Relaxed point defects in GdB3O6 (R3)

Each is one defect in a periodic cell, named by the atoms that it adds and removes. Nearby atoms may have rearranged, and its site needn't be the most stable one. Unless it was free, the lattice is the bulk crystal's, which may come from another functional.

One interstitial H atom (B18Gd6HO36, net moment 41 μB), relaxed in r2SCAN with the lattice free:
61
Lattice="-0.0493 7.9164 2.0705 -6.8828 3.9997 -2.0662 3.4473 -1.9931 10.3244" pbc="T T T"
B -4.352 3.12 -0.542
O -2.968 3.278 -0.124
O -6.022 6.92 -0.131
O -6.413 9.236 -0.138
O -5.215 4.173 0.065
Gd -3.461 5.94 0.265
B -0.495 2.642 1.497
B -5.48 4.205 1.523
B -0.903 5.067 1.49
B -3.984 8.598 1.5
O -1.344 3.741 1.934
O -4.83 9.7 1.931
O -2.621 8.875 1.956
O -0.986 1.367 2.103
O -4.135 4.39 2.113
O -1.776 6.128 2.093
O -4.476 7.31 2.086
Gd -3.302 2.011 2.18
Gd -0.079 7.923 2.232
B -4.35 7.059 3.547
B -0.889 1.116 3.577
B -3.988 4.617 3.58
B -2.069 6.152 3.558
O 0.481 1.248 4.026
O -2.618 4.887 3.992
O -4.815 5.743 4.004
O -2.979 7.21 3.976
O -5.18 8.135 4.146
O -1.732 2.209 4.167
O -4.512 3.358 4.167
Gd 0 3.988 4.241
O -0.718 6.364 4.16
B -2.053 2.263 5.629
B -0.618 6.605 5.61
O -1.416 7.717 6.043
O -2.996 3.287 6.055
O 0.774 6.83 6.076
O -1.114 5.336 6.219
O -4.122 8.374 6.218
O -0.702 2.498 6.254
Gd -3.478 5.965 6.343
Gd -0.053 0.209 6.455
H 0.804 6.013 7.261
B 2.509 -0.89 7.69
B -0.54 2.711 7.721
B 1.466 4.129 7.651
B -0.991 5.118 7.665
B -3.988 8.596 7.698
O 0.518 5.302 7.949
O 0.836 2.958 8.147
O -2.623 8.898 8.135
O -1.331 3.828 8.175
O 1.666 0.2 8.301
O -1.033 1.43 8.314
O -1.742 6.197 8.296
B 1.414 0.236 9.765
B -2.027 6.196 9.764
O 2.03 5.69 10.181
O 2.774 0.432 10.356
O 2.416 3.32 10.355
O -0.677 6.394 10.358
